Relaxed point defects in NaCuTe (P63/mmc)

Each is one defect in a periodic cell, named by the atoms that it adds and removes. Nearby atoms may have rearranged, and its site needn't be the most stable one. Unless it was free, the lattice is the bulk crystal's, which may come from another functional.

One interstitial Te atom (Cu16Na16Te17, charge -2), loosely relaxed in r2SCAN:
49
Lattice="-6.5793 -3.7986 -8.6038 -6.5793 -3.7986 8.6038 -10.9655 3.7986 0" pbc="T T T"
Te -13.181 -2.493 -6.56
Te -8.676 -2.536 -6.489
Cu -10.907 -1.315 -6.529
Cu -15.314 -0.852 -6.507
Te -15.335 1.223 -4.84
Na -10.954 -3.834 -4.442
Na -15.356 -3.63 -4.386
Na -8.629 -0.118 -4.35
Na -17.771 -0.164 -4.307
Na -12.868 -0.194 -4.287
Te -13.211 -5.045 -2.585
Te -19.72 -1.265 -2.407
Cu -15.368 1.198 -2.298
Cu -13.164 -2.554 -2.201
Cu -17.533 -2.527 -2.188
Cu -8.734 -2.538 -2.182
Te -10.95 -1.273 -2.199
Cu -10.936 1.277 -2.209
Cu -11.018 -6.342 -2.097
Te -13.137 2.522 -1.987
Te -6.6 -1.249 -1.863
Te -15.344 -1.35 -1.818
Na -19.479 -3.948 -0.143
Na -10.992 -3.476 -0.108
Na -11.198 3.655 -0.1
Na -15.19 -3.916 -0.007
Na -17.654 -0.096 0.002
Na -13.174 0.006 0.045
Na -4.365 -0.034 0.012
Na -8.786 0.143 -0.049
Te -10.978 -6.323 0.446
Cu -12.771 -5.263 2.113
Te -17.623 -2.569 2.107
Te -8.829 -2.612 2.099
Cu -20.09 -1.491 2.111
Cu -6.646 -1.274 2.053
Cu -10.965 -1.219 2.137
Te -15.386 1.23 2.111
Te -10.903 1.324 2.087
Cu -13.186 2.497 2.103
Te -13.123 -2.595 2.16
Cu -15.376 -1.341 2.201
Na -17.685 -0.089 4.211
Na -13.144 0.023 4.198
Na -10.959 -3.523 4.35
Te -15.333 -1.318 6.056
Cu -8.749 -2.551 6.396
Cu -13.156 -2.546 6.4
Te -10.944 -1.269 6.403

One interstitial Te atom (Cu16Na16Te17, charge -1, atomic moments summing to 0.6 μB), relaxed in r2SCAN:
49
Lattice="-6.5793 -3.7986 -8.6038 -6.5793 -3.7986 8.6038 -10.9655 3.7986 0" pbc="T T T"
Te -13.175 -2.505 -6.544
Te -8.68 -2.536 -6.497
Cu -10.906 -1.313 -6.523
Cu -15.317 -0.92 -6.505
Te -15.335 1.229 -4.931
Na -10.969 -3.833 -4.42
Na -15.35 -3.673 -4.378
Na -8.661 -0.096 -4.354
Na -17.794 -0.162 -4.29
Na -12.853 -0.201 -4.3
Te -13.199 -5.059 -2.467
Te -19.735 -1.273 -2.347
Cu -15.377 1.221 -2.311
Cu -17.54 -2.531 -2.186
Cu -13.156 -2.548 -2.199
Cu -8.744 -2.543 -2.176
Te -10.947 -1.273 -2.198
Cu -10.947 1.271 -2.217
Cu -21.965 -2.558 -2.085
Te -13.151 2.515 -2.047
Te -15.351 -1.331 -1.925
Te -6.599 -1.256 -1.923
Na -19.458 -3.967 -0.13
Na -10.98 -3.464 -0.095
Na -11.211 3.638 -0.11
Na -15.231 -3.881 -0.012
Na -17.637 -0.078 -0.003
Na -13.173 -0.004 0.025
Na -4.369 -0.032 0.005
Na -8.782 0.115 -0.04
Te -10.972 -6.325 0.535
Cu -12.828 -5.238 2.111
Te -17.614 -2.561 2.099
Te -13.127 -2.588 2.148
Te -8.817 -2.606 2.11
Cu -20.037 -1.458 2.105
Cu -6.634 -1.28 2.056
Cu -10.961 -1.219 2.129
Te -15.374 1.236 2.105
Te -10.903 1.321 2.1
Cu -13.179 2.501 2.103
Cu -15.375 -1.332 2.167
Na -17.643 -0.064 4.215
Na -13.149 0.015 4.203
Na -10.961 -3.504 4.334
Te -15.338 -1.314 6.131
Cu -8.755 -2.555 6.393
Cu -13.154 -2.546 6.403
Te -10.943 -1.27 6.402

Te in place of one Na atom (Cu16Na15Te17, charge -1), relaxed in r2SCAN:
48
Lattice="-6.5793 -3.7986 -8.6038 -6.5793 -3.7986 8.6038 -10.9655 3.7986 0" pbc="T T T"
Te -13.138 -2.528 -6.524
Cu -10.938 -1.245 -6.451
Cu -15.339 -1.255 -6.403
Te -8.779 -2.474 -6.072
Na -13.088 -0.291 -4.371
Na -10.968 -3.795 -4.253
Na -15.277 -3.859 -4.228
Na -17.499 -0.005 -4.25
Cu -15.302 1.291 -2.459
Te -13.111 -5.019 -2.214
Cu -8.74 -2.475 -2.189
Cu -10.919 -6.301 -2.13
Te -8.723 -5.034 -2.102
Cu -17.482 -2.532 -2.05
Cu -13.098 -2.507 -2.149
Te -15.295 -1.226 -2.077
Te -10.938 -1.17 -2.118
Te -6.516 -1.238 -2.095
Cu -11.076 1.415 -2.053
Te -12.257 3.018 -0.4
Na -15.263 -3.953 0.049
Na -19.788 -3.757 0.01
Na -10.929 -3.845 0.003
Na -6.553 -3.743 0.012
Na -13.142 0.023 0.02
Na -4.345 -0.008 0.047
Na -8.838 0.116 0.012
Te -17.531 -2.517 2.019
Cu -2.129 -1.225 2.007
Te -13.145 -2.518 2.07
Te -8.743 -2.506 2.11
Cu -15.348 -1.259 2.112
Cu -6.556 -1.259 2.145
Te -10.952 -6.32 2.185
Cu -13.155 -5.067 2.23
Cu -10.948 -1.254 2.155
Te -15.311 1.281 2.201
Te -10.902 1.241 2.464
Cu -19.726 -1.261 2.585
Na -11.198 -3.563 4.247
Na -15.389 -3.67 4.341
Na -17.302 0.134 4.257
Na -13.135 0.019 4.375
Te -8.821 -5.061 5.372
Te -15.289 -1.245 6.386
Cu -13.114 -2.494 6.469
Cu -8.686 -2.702 6.581
Te -10.877 -1.292 6.577

Te in place of one Na atom (Cu16Na15Te17, charge -3), loosely relaxed in r2SCAN:
48
Lattice="-6.5793 -3.7986 -8.6038 -6.5793 -3.7986 8.6038 -10.9655 3.7986 0" pbc="T T T"
Cu -15.73 -1.273 -6.722
Te -13.291 -2.47 -6.586
Cu -11.052 -1.232 -6.396
Te -8.83 -2.462 -6.265
Na -13.35 -0.232 -4.385
Na -10.912 -3.841 -4.291
Na -6.56 -3.512 -4.271
Na -15.034 -3.917 -4.23
Cu -17.476 -2.584 -2.592
Te -10.956 -1.254 -2.316
Cu -15.3 1.283 -2.277
Cu -21.879 -2.562 -2.161
Te -13.117 -5.097 -2.104
Cu -13.122 -2.556 -2.114
Cu -8.772 -2.528 -2.109
Cu -11.021 1.336 -2.093
Te -19.708 -1.266 -1.992
Te -6.552 -1.265 -2.03
Te -15.3 -1.245 -1.93
Na -13.033 0.099 -0.064
Na -8.97 0.149 -0.051
Na -19.869 -3.784 -0.004
Na -10.908 -3.828 0.041
Na -17.564 -0.044 0.038
Na -4.08 -0.033 -0.004
Na -15.394 -3.849 0.057
Te -11.123 2.531 0.141
Te -13.12 -2.431 2.017
Cu -6.558 -1.214 2.027
Cu -12.886 2.459 1.992
Te -10.987 -6.256 2.148
Cu -13.196 -5 2.128
Te -17.611 -2.468 2.112
Te -8.78 -2.471 2.095
Te -4.321 -2.456 2.089
Cu -15.388 -1.234 2.111
Cu -10.931 -1.122 2.447
Cu -8.85 -5.007 2.91
Te -10.91 1.237 3.422
Na -15.409 -3.753 4.215
Na -6.415 -3.657 4.211
Na -11.207 -3.664 4.27
Na -13.346 -0.033 4.269
Te -8.816 -5.065 5.627
Te -15.251 -1.293 6.071
Cu -8.717 -2.617 6.344
Cu -13.102 -2.529 6.43
Te -10.892 -1.336 6.673

Te in place of one Na atom (Cu16Na15Te17, charge -2, atomic moments summing to 0.7 μB), relaxed in r2SCAN:
48
Lattice="-6.5793 -3.7986 -8.6038 -6.5793 -3.7986 8.6038 -10.9655 3.7986 0" pbc="T T T"
Cu -15.668 -1.263 -6.664
Te -13.278 -2.472 -6.612
Cu -11.051 -1.225 -6.4
Te -8.837 -2.461 -6.292
Na -13.334 -0.235 -4.377
Na -15.028 -3.91 -4.253
Na -10.924 -3.841 -4.298
Na -6.567 -3.492 -4.256
Te -2.203 -1.269 -2.877
Cu -17.494 -2.533 -2.628
Te -10.957 -1.262 -2.306
Cu -15.296 1.289 -2.253
Cu -21.884 -2.55 -2.164
Te -13.121 -5.097 -2.088
Cu -13.128 -2.56 -2.129
Cu -8.762 -2.515 -2.123
Te -8.749 -5.051 -2.043
Te -6.548 -1.252 -2.025
Te -15.311 -1.247 -1.984
Cu -11.003 1.31 -2.043
Na -13.07 0.043 -0.064
Na -15.404 -3.843 0.037
Na -10.902 -3.829 0.045
Na -19.829 -3.737 -0.01
Na -17.575 -0.048 0.026
Na -4.147 0.028 -0.032
Na -8.919 0.084 -0.038
Te -11.094 2.458 0.227
Te -13.128 -2.45 2.038
Cu -6.561 -1.218 2.022
Cu -12.934 2.491 2.016
Cu -13.192 -5.015 2.128
Te -17.605 -2.47 2.121
Te -8.77 -2.493 2.122
Te -4.322 -2.459 2.053
Cu -15.384 -1.236 2.103
Te -10.97 -6.257 2.188
Cu -10.932 -1.166 2.441
Cu -8.822 -5.022 2.952
Te -10.938 1.243 3.307
Na -15.406 -3.753 4.219
Na -6.408 -3.643 4.212
Na -11.196 -3.691 4.287
Na -13.373 -0.047 4.267
Te -15.279 -1.282 6.131
Cu -8.725 -2.593 6.339
Cu -13.114 -2.514 6.443
Te -10.907 -1.289 6.532

Na in place of one Te atom (Cu16Na17Te15, charge +1), relaxed in r2SCAN:
48
Lattice="-6.5793 -3.7986 -8.6038 -6.5793 -3.7986 8.6038 -10.9655 3.7986 0" pbc="T T T"
Te -13.161 -2.533 -6.527
Cu -15.351 -1.266 -6.453
Cu -10.97 -1.273 -6.453
Te -8.766 -2.532 -6.372
Na -11.018 -3.831 -4.348
Na -17.548 -0.139 -4.313
Na -13.15 -0.03 -4.344
Cu -10.978 -6.328 -2.173
Te -13.145 -5.061 -2.152
Cu -8.941 -2.635 -2.161
Te -19.74 -1.307 -2.153
Te -10.998 -1.255 -2.151
Na -6.543 -1.239 -2.173
Te -2.185 -1.22 -2.166
Cu -15.133 1.116 -2.158
Cu -11.016 1.256 -2.166
Cu -17.573 -2.575 -2.137
Cu -13.16 -2.549 -2.135
Te -15.376 -1.337 -2.099
Na -19.764 -3.773 0.043
Na -11.02 -3.829 0.045
Na -17.559 -0.117 0.029
Na -13.141 -0.026 0.048
Na -8.887 0.062 0.013
Na -13.147 -7.557 0.053
Na -15.307 -3.838 0.078
Na -4.256 0.072 0.052
Cu -6.577 -1.264 1.995
Cu -8.781 -5.065 2.143
Te -17.552 -2.537 2.147
Te -8.766 -2.526 2.065
Te -4.384 -2.529 2.07
Cu -15.358 -1.271 2.148
Cu -2.196 -1.266 2.148
Te -10.964 1.267 2.149
Te -10.969 -6.332 2.225
Te -13.154 -2.533 2.232
Cu -10.966 -1.27 2.15
Cu -13.159 -5.065 2.312
Na -10.825 -3.719 4.242
Na -6.594 -3.747 4.222
Na -13.17 0.027 4.249
Na -8.731 -0.01 4.249
Na -15.473 -3.753 4.265
Te -15.429 -1.256 6.4
Cu -8.729 -2.512 6.453
Cu -13.176 -2.256 6.462
Te -10.916 -1.286 6.468

Na in place of one Te atom (Cu16Na17Te15, charge -1, atomic moments summing to 0.7 μB), relaxed in r2SCAN:
48
Lattice="-6.5793 -3.7986 -8.6038 -6.5793 -3.7986 8.6038 -10.9655 3.7986 0" pbc="T T T"
Te -13.144 -2.538 -6.472
Cu -15.337 -1.275 -6.509
Cu -10.955 -1.265 -6.473
Te -8.749 -2.519 -6.429
Na -15.343 -3.776 -4.277
Na -10.93 -3.777 -4.296
Na -17.46 -0.137 -4.333
Na -13.148 -0.01 -4.329
Na -6.696 -1.341 -2.416
Cu -15.285 1.205 -2.448
Cu -10.965 -6.311 -2.18
Te -13.148 -5.051 -2.157
Cu -13.137 -2.53 -2.152
Te -19.735 -1.279 -2.214
Te -10.955 -1.267 -2.192
Te -2.185 -1.256 -2.152
Cu -17.535 -2.53 -2.109
Te -15.325 -1.299 -2.117
Cu -10.979 1.267 -2.12
Cu -8.891 -2.621 -1.642
Na -19.749 -3.798 -0.057
Na -13.171 0.01 -0.056
Na -8.713 -0.01 -0.056
Na -4.456 -0.032 -0.127
Na -13.152 -7.549 -0.031
Na -15.309 -3.836 -0.009
Na -6.568 -3.762 -0.043
Na -11.029 -3.849 0.05
Cu -6.601 -1.28 2.013
Te -21.915 -2.541 2.094
Te -17.541 -2.52 2.11
Te -13.16 -2.522 2.114
Te -4.378 -2.514 2.113
Cu -2.185 -1.255 2.126
Cu -15.353 -1.25 2.099
Te -10.956 1.262 2.104
Cu -8.777 -5.065 2.161
Cu -10.971 -1.27 2.166
Te -8.789 -2.539 2.27
Cu -13.137 -5.059 2.418
Na -6.569 -3.776 4.312
Na -15.422 -3.657 4.281
Na -13.163 -0.022 4.286
Na -10.967 -3.772 4.357
Cu -13.181 -2.46 6.35
Cu -8.758 -2.519 6.413
Te -15.39 -1.22 6.43
Te -10.951 -1.245 6.487

Na in place of one Te atom (Cu16Na17Te15, charge -3), relaxed in r2SCAN:
48
Lattice="-6.5793 -3.7986 -8.6038 -6.5793 -3.7986 8.6038 -10.9655 3.7986 0" pbc="T T T"
Te -8.8 -2.537 -6.574
Te -13.174 -2.592 -6.51
Cu -15.292 -1.237 -6.487
Cu -11.02 -1.273 -6.422
Cu -6.779 -1.421 -5.203
Na -11.165 -3.879 -4.481
Na -15.296 -3.758 -4.293
Na -17.166 -0.302 -4.269
Na -13.247 -0.041 -4.299
Cu -8.482 -2.476 -3.783
Te -8.743 -4.898 -2.359
Cu -13.148 -2.452 -2.402
Na -6.414 -1.378 -2.411
Te -10.835 -1.284 -2.331
Cu -10.91 -6.279 -2.201
Te -13.149 -5.03 -2.201
Cu -11.055 1.299 -2.154
Cu -17.526 -2.516 -2.147
Te -2.351 -1.301 -2.125
Te -15.32 -1.166 -1.943
Cu -6.688 1.036 -1.054
Cu -4.742 -2.602 -0.635
Na -15.338 -3.785 -0.056
Na -10.927 -3.755 -0.059
Na -6.953 -4.012 0.045
Na -9.073 -0.1 -0.031
Na -4.086 0.184 -0.023
Na -19.757 -3.717 0.058
Na -13.056 -0.097 0.077
Cu -6.4 -1.054 0.179
Te -11.065 -6.29 2.144
Cu -8.841 -5.06 2.227
Te -13.15 -2.703 2.155
Te -17.542 -2.517 2.196
Te -8.723 -2.496 2.164
Cu -15.268 -1.296 2.171
Cu -10.997 -1.342 2.208
Te -10.922 1.235 2.157
Te -15.271 1.215 2.251
Cu -13.12 2.512 2.262
Na -10.855 -3.692 4.254
Na -6.553 -3.739 4.322
Na -13.171 -0.061 4.344
Na -15.366 -3.406 4.429
Cu -8.78 -2.521 6.462
Te -11.055 -1.274 6.469
Te -15.384 -1.213 6.627
Na -6.623 -3.779 8.567

Na in place of one Te atom (Cu16Na17Te15, charge -2, atomic moments summing to 0.4 μB), relaxed in r2SCAN:
48
Lattice="-6.5793 -3.7986 -8.6038 -6.5793 -3.7986 8.6038 -10.9655 3.7986 0" pbc="T T T"
Te -13.178 -2.548 -6.588
Te -8.801 -2.541 -6.488
Cu -15.333 -1.236 -6.511
Cu -11.008 -1.249 -6.445
Cu -6.774 -1.417 -5.163
Na -11.159 -3.874 -4.521
Na -15.317 -3.784 -4.31
Na -17.211 -0.326 -4.267
Na -13.238 -0.009 -4.294
Cu -8.508 -2.472 -3.716
Te -8.765 -4.927 -2.371
Te -10.854 -1.312 -2.355
Cu -13.155 -2.473 -2.269
Na -6.453 -1.296 -2.34
Te -13.158 -5.06 -2.238
Cu -21.882 -2.534 -2.222
Cu -17.557 -2.543 -2.113
Te -2.343 -1.322 -2.1
Cu -11.035 1.274 -2.133
Te -15.349 -1.183 -1.908
Cu -6.604 1.088 -0.869
Cu -4.549 -2.499 -0.706
Na -10.941 -3.779 -0.054
Na -6.899 -3.96 -0.007
Na -15.34 -3.818 -0.022
Na -19.791 -3.623 0.048
Na -12.997 -0.158 0.045
Na -9.06 -0.151 -0.034
Na -3.976 0.264 -0.009
Cu -6.261 -1.041 0.4
Te -4.391 -2.535 2.045
Te -8.724 -2.494 2.143
Cu -15.3 -1.271 2.093
Te -10.956 1.22 2.148
Te -11.08 -6.288 2.176
Cu -8.863 -5.047 2.199
Te -13.177 -2.682 2.189
Te -17.575 -2.499 2.174
Cu -11.007 -1.356 2.202
Cu -13.16 2.5 2.17
Na -10.834 -3.706 4.248
Na -6.585 -3.769 4.301
Na -15.437 -3.432 4.347
Na -13.196 -0.068 4.306
Cu -8.791 -2.533 6.451
Te -11.078 -1.309 6.5
Te -15.33 -1.289 6.613
Na -6.6 -3.784 8.571

Cu in place of one Te atom (Cu17Na16Te15, charge -1, atomic moments summing to 0.8 μB), relaxed in r2SCAN:
48
Lattice="-6.5793 -3.7986 -8.6038 -6.5793 -3.7986 8.6038 -10.9655 3.7986 0" pbc="T T T"
Te -8.759 -2.524 -6.494
Cu -15.341 -1.266 -6.472
Cu -10.955 -1.26 -6.464
Te -13.146 -2.529 -6.425
Na -15.378 -3.803 -4.278
Na -10.925 -3.77 -4.295
Na -8.627 -0.053 -4.251
Na -13.179 0.026 -4.302
Na -6.55 -3.644 -4.249
Cu -4.578 -2.519 -2.274
Cu -10.935 -6.303 -2.183
Te -13.159 -5.064 -2.161
Te -8.736 -5.008 -2.192
Cu -13.119 -2.52 -2.17
Te -15.343 -1.297 -2.163
Te -10.896 -1.266 -2.186
Cu -6.557 -1.249 -2.175
Cu -11.019 1.281 -2.155
Cu -17.555 -2.583 -2.143
Te -2.28 -1.287 -2.129
Cu -8.603 -2.438 -1.942
Na -6.546 -3.637 -0.068
Na -8.627 -0.054 -0.072
Na -4.572 -0.114 -0.121
Na -19.735 -3.825 -0.032
Na -15.353 -3.798 -0.045
Na -10.931 -3.783 -0.015
Na -13.182 0.012 -0.036
Te -21.915 -2.533 2.056
Te -17.529 -2.525 2.143
Te -13.151 -2.515 2.055
Cu -19.728 -1.27 2.14
Cu -15.347 -1.255 2.133
Cu -10.961 -1.259 2.139
Cu -6.592 -1.273 2.099
Cu -2.181 -1.259 2.137
Te -10.95 1.274 2.14
Cu -13.149 -5.056 2.182
Te -8.783 -2.54 2.248
Te -4.376 -2.52 2.178
Na -6.602 -3.811 4.317
Na -13.134 -0.031 4.301
Na -11.144 -3.897 4.355
Cu -13.241 -2.701 6.334
Cu -8.783 -2.541 6.443
Te -15.378 -1.242 6.411
Te -11.024 -1.328 6.482
Na -17.536 -0.004 8.556

Cu in place of one Te atom (Cu17Na16Te15, charge -3), relaxed in r2SCAN:
48
Lattice="-6.5793 -3.7986 -8.6038 -6.5793 -3.7986 8.6038 -10.9655 3.7986 0" pbc="T T T"
Te -8.744 -2.517 -6.548
Cu -10.947 -1.262 -6.472
Cu -15.33 -1.242 -6.48
Te -13.138 -2.522 -6.412
Na -10.896 -3.743 -4.312
Na -13.223 0.041 -4.297
Na -15.361 -3.794 -4.248
Na -6.577 -3.638 -4.188
Na -8.63 -0.076 -4.186
Cu -6.543 -1.234 -2.381
Cu -4.639 -2.567 -2.319
Cu -10.939 -6.28 -2.182
Te -13.169 -5.07 -2.153
Te -8.739 -5.004 -2.218
Cu -13.091 -2.533 -2.163
Te -15.304 -1.348 -2.182
Te -10.873 -1.283 -2.184
Cu -17.549 -2.579 -2.138
Te -2.302 -1.318 -2.12
Cu -11.023 1.272 -2.142
Cu -8.521 -2.417 -1.842
Na -4.767 -0.204 -0.258
Na -8.494 -0.049 -0.169
Na -19.748 -3.822 -0.066
Na -15.347 -3.814 -0.053
Na -6.482 -3.557 -0.148
Na -13.21 0.017 -0.056
Na -10.856 -3.762 -0.028
Te -10.941 -6.305 1.998
Te -13.138 -2.529 1.959
Cu -6.616 -1.286 1.967
Te -17.516 -2.516 2.145
Cu -15.317 -1.254 2.127
Cu -2.19 -1.254 2.132
Cu -10.97 -1.25 2.15
Te -10.942 1.285 2.135
Te -4.384 -2.519 2.227
Cu -19.72 -1.268 2.159
Te -8.798 -2.542 2.369
Cu -13.141 -5.045 2.651
Na -13.152 -0.091 4.307
Na -11.143 -3.895 4.429
Na -17.553 -0.018 4.36
Cu -13.302 -2.722 6.266
Cu -8.803 -2.555 6.446
Te -15.411 -1.188 6.428
Te -11.052 -1.322 6.495
Na -6.585 -3.78 8.554

Cu in place of one Te atom (Cu17Na16Te15, charge -4, atomic moments summing to 0.5 μB), loosely relaxed in r2SCAN:
48
Lattice="-6.5793 -3.7986 -8.6038 -6.5793 -3.7986 8.6038 -10.9655 3.7986 0" pbc="T T T"
Te -8.721 -2.505 -6.599
Cu -10.938 -1.289 -6.516
Cu -15.342 -1.216 -6.48
Te -13.153 -2.513 -6.4
Cu -6.682 -1.287 -5.055
Na -10.855 -3.714 -4.356
Na -15.369 -3.791 -4.252
Na -13.231 0.054 -4.287
Na -17.503 -0.085 -4.167
Na -8.862 0.086 -4.162
Cu -6.544 -1.26 -2.621
Cu -8.578 -2.404 -2.429
Cu -4.586 -2.473 -2.298
Te -13.149 -5.069 -2.185
Te -8.782 -5.035 -2.17
Cu -13.158 -2.538 -2.173
Te -15.326 -1.29 -2.161
Cu -21.917 -2.534 -2.137
Cu -17.548 -2.535 -2.119
Te -10.958 -1.29 -2.13
Cu -10.947 1.27 -2.093
Te -13.158 2.495 -2.107
Na -6.591 -3.371 -0.345
Na -8.389 -0.214 -0.349
Na -4.735 -0.205 -0.32
Na -13.128 -7.552 -0.035
Na -19.78 -3.81 -0.025
Na -15.303 -3.803 -0.039
Na -10.94 -3.799 -0.022
Na -13.229 -0.017 -0.023
Cu -6.584 -1.269 1.954
Te -11.018 -6.273 2.094
Te -13.151 -2.605 2.076
Te -17.528 -2.523 2.128
Cu -19.755 -1.29 2.123
Cu -15.303 -1.272 2.12
Cu -11.004 -1.27 2.117
Cu -2.208 -1.236 2.091
Te -10.954 1.275 2.123
Te -8.783 -2.534 2.252
Te -15.35 1.262 2.259
Na -13.15 -0.099 4.309
Na -17.533 -0.029 4.369
Na -10.941 -3.802 4.469
Cu -13.204 -2.758 6.264
Cu -8.78 -2.54 6.515
Te -11.003 -1.266 6.482
Te -15.328 -1.241 6.463

One interstitial Cu atom (Cu33Na32Te32, charge +1), relaxed in r2SCAN:
97
Lattice="10.9655 3.7986 -8.6038 -2.1931 11.3957 -8.6038 10.9655 3.7986 8.6038" pbc="T T T"
Cu 6.556 13.916 -14.98
Na 8.747 15.144 -12.872
Cu 10.956 8.857 -10.771
Te 8.781 10.125 -10.751
Cu 13.152 12.644 -10.753
Cu 4.409 12.652 -10.829
Cu 8.77 12.656 -10.753
Te 6.587 13.927 -10.753
Te 10.968 13.92 -10.755
Cu 15.301 16.438 -10.791
Cu -0.005 11.638 -8.669
Na 8.743 7.613 -8.603
Na 2.729 11.335 -8.584
Na 6.623 11.386 -8.608
Na 10.983 11.381 -8.607
Na 15.338 11.405 -8.607
Na 13.169 15.179 -8.606
Na 17.511 15.179 -8.599
Cu 0.007 10.103 -6.652
Cu 6.563 6.333 -6.451
Cu 10.933 6.333 -6.452
Te 2.211 8.864 -6.483
Te 6.589 8.86 -6.463
Te 10.967 8.857 -6.471
Te 15.352 8.862 -6.472
Cu 8.783 10.124 -6.454
Cu 13.166 10.125 -6.469
Te 17.546 12.658 -6.463
Te 15.339 16.453 -6.454
Te 19.722 16.464 -6.479
Te 8.741 5.065 -6.388
Te 13.156 5.084 -6.427
Cu 4.421 10.118 -6.382
Te 4.421 12.664 -6.376
Te 8.791 12.654 -6.432
Te 13.158 12.657 -6.421
Cu 6.618 13.936 -6.431
Cu 10.979 13.928 -6.448
Cu 15.361 13.918 -6.446
Na 2.191 3.837 -4.327
Na 6.552 3.818 -4.301
Na 0.008 7.603 -4.316
Na 4.41 7.576 -4.299
Na 8.747 7.616 -4.3
Na 17.508 7.635 -4.309
Na 13.153 7.712 -4.277
Na 2.21 11.319 -4.276
Na 10.971 11.315 -4.339
Na 6.61 11.357 -4.301
Na 15.368 11.367 -4.319
Na 19.72 11.416 -4.317
Na 13.195 15.219 -4.337
Na 17.577 15.173 -4.304
Te 6.537 13.904 -2.254
Cu 4.388 5.066 -2.152
Cu 8.76 5.067 -2.162
Cu 13.143 5.058 -2.166
Te 2.194 6.315 -2.173
Te 10.963 6.328 -2.196
Te 15.326 6.337 -2.184
Cu 19.695 8.85 -2.227
Cu 15.329 8.872 -2.152
Te 8.777 10.134 -2.155
Cu 17.564 12.644 -2.162
Te 15.379 13.909 -2.241
Te 4.412 2.524 -2.145
Te 6.581 6.334 -2.134
Cu 6.578 8.864 -2.144
Cu 10.957 8.858 -2.148
Te 4.384 10.112 -2.148
Te 13.146 10.143 -2.147
Te 17.532 10.121 -2.136
Cu 8.741 12.664 -2.14
Cu 13.169 12.671 -2.134
Te 10.964 13.946 -2.086
Na 2.193 3.841 -0.03
Na 6.615 3.802 0.002
Na 10.95 3.806 0.001
Na 21.389 7.521 0.001
Na 8.789 7.577 0.002
Na 13.137 7.593 -0.002
Na 17.492 7.577 -0.01
Na 10.956 11.315 0.002
Na 15.382 11.371 0.001
Te 8.772 5.07 2.149
Cu 6.587 6.33 2.138
Cu 10.971 6.334 2.147
Cu 15.352 6.332 2.149
Te 15.343 8.862 2.138
Cu 8.775 10.126 2.134
Cu 13.163 10.129 2.135
Cu 4.43 2.536 2.156
Te 13.156 5.065 2.178
Te 10.962 8.866 2.157
Na 10.936 3.824 4.27
Cu 13.148 5.149 6.361
Te 10.928 6.322 6.457

One Cu vacancy (Cu31Na32Te32, charge -1), relaxed in r2SCAN:
95
Lattice="10.9655 3.7986 -8.6038 -2.1931 11.3957 -8.6038 10.9655 3.7986 8.6038" pbc="T T T"
Te 8.774 12.676 -15.056
Cu 6.568 13.95 -15.057
Na 6.58 11.413 -12.916
Na 10.956 11.414 -12.915
Te 8.772 10.128 -10.76
Cu 4.381 12.669 -10.752
Cu 8.77 12.662 -10.76
Cu 13.151 12.663 -10.758
Te 6.584 13.929 -10.758
Cu 15.347 16.468 -10.754
Cu 6.573 8.866 -10.744
Cu 10.961 8.866 -10.75
Te 4.384 10.132 -10.743
Te 10.966 13.926 -10.749
Na 4.402 7.584 -8.592
Na 10.961 11.346 -8.552
Na 6.603 11.386 -8.599
Na 15.346 11.389 -8.594
Na 8.784 15.179 -8.601
Na 13.153 15.201 -8.602
Na 17.544 15.212 -8.594
Na 10.971 3.903 -8.514
Na 8.868 7.546 -8.524
Na 13.071 7.542 -8.519
Na 2.168 11.425 -8.548
Te 8.784 5.074 -6.453
Te 13.154 5.076 -6.451
Cu 6.591 6.305 -6.456
Te 2.209 8.846 -6.452
Te 6.594 8.859 -6.453
Te 10.97 8.851 -6.453
Te 15.346 8.86 -6.453
Cu 0.033 10.149 -6.455
Cu 4.408 10.122 -6.454
Cu 8.806 10.135 -6.454
Cu 13.142 10.134 -6.454
Te 4.417 12.663 -6.452
Te 8.771 12.682 -6.452
Te 13.171 12.675 -6.453
Te 17.546 12.665 -6.453
Cu 6.598 13.944 -6.454
Cu 10.979 13.924 -6.454
Cu 15.361 13.929 -6.454
Te 15.346 16.451 -6.453
Na 6.618 3.835 -4.355
Na 10.977 3.899 -4.384
Na 8.864 7.546 -4.38
Na 13.075 7.545 -4.383
Na 10.962 11.347 -4.352
Na 2.169 11.426 -4.357
Na 2.196 3.809 -4.304
Na 4.404 7.584 -4.313
Na 6.603 11.386 -4.307
Na 15.346 11.388 -4.312
Na 19.717 11.411 -4.302
Na 8.784 15.179 -4.304
Na 13.152 15.201 -4.304
Te 4.389 2.538 -2.16
Cu 8.769 5.066 -2.152
Cu 13.155 5.068 -2.158
Cu 6.573 8.867 -2.158
Cu 10.96 8.867 -2.152
Cu 15.35 8.868 -2.157
Te 4.384 10.132 -2.163
Te 13.159 10.129 -2.152
Te 17.549 10.133 -2.154
Te 10.965 13.928 -2.154
Cu 2.189 1.27 -2.138
Cu 4.385 5.069 -2.14
Te 2.194 6.329 -2.149
Te 6.584 6.334 -2.145
Te 10.967 6.332 -2.11
Te 15.354 6.337 -2.141
Cu 19.735 8.864 -2.146
Te 8.772 10.128 -2.144
Cu 8.77 12.662 -2.139
Cu 13.15 12.664 -2.144
Te 6.585 13.929 -2.148
Na 6.582 3.791 0.01
Na 8.753 7.613 -0.001
Na 13.161 7.607 0.002
Na 10.958 11.413 0.01
Na 17.584 7.634 0.052
Cu 4.397 2.506 2.148
Cu 6.573 6.33 2.149
Cu 10.97 6.335 2.149
Cu 15.36 6.329 2.149
Cu 8.771 10.149 2.149
Te 8.77 5.081 2.151
Te 13.156 5.068 2.151
Te 10.949 8.866 2.152
Te 15.332 8.858 2.151
Cu 13.15 10.12 2.15
Na 6.583 3.79 4.293
Te 10.967 6.332 6.411
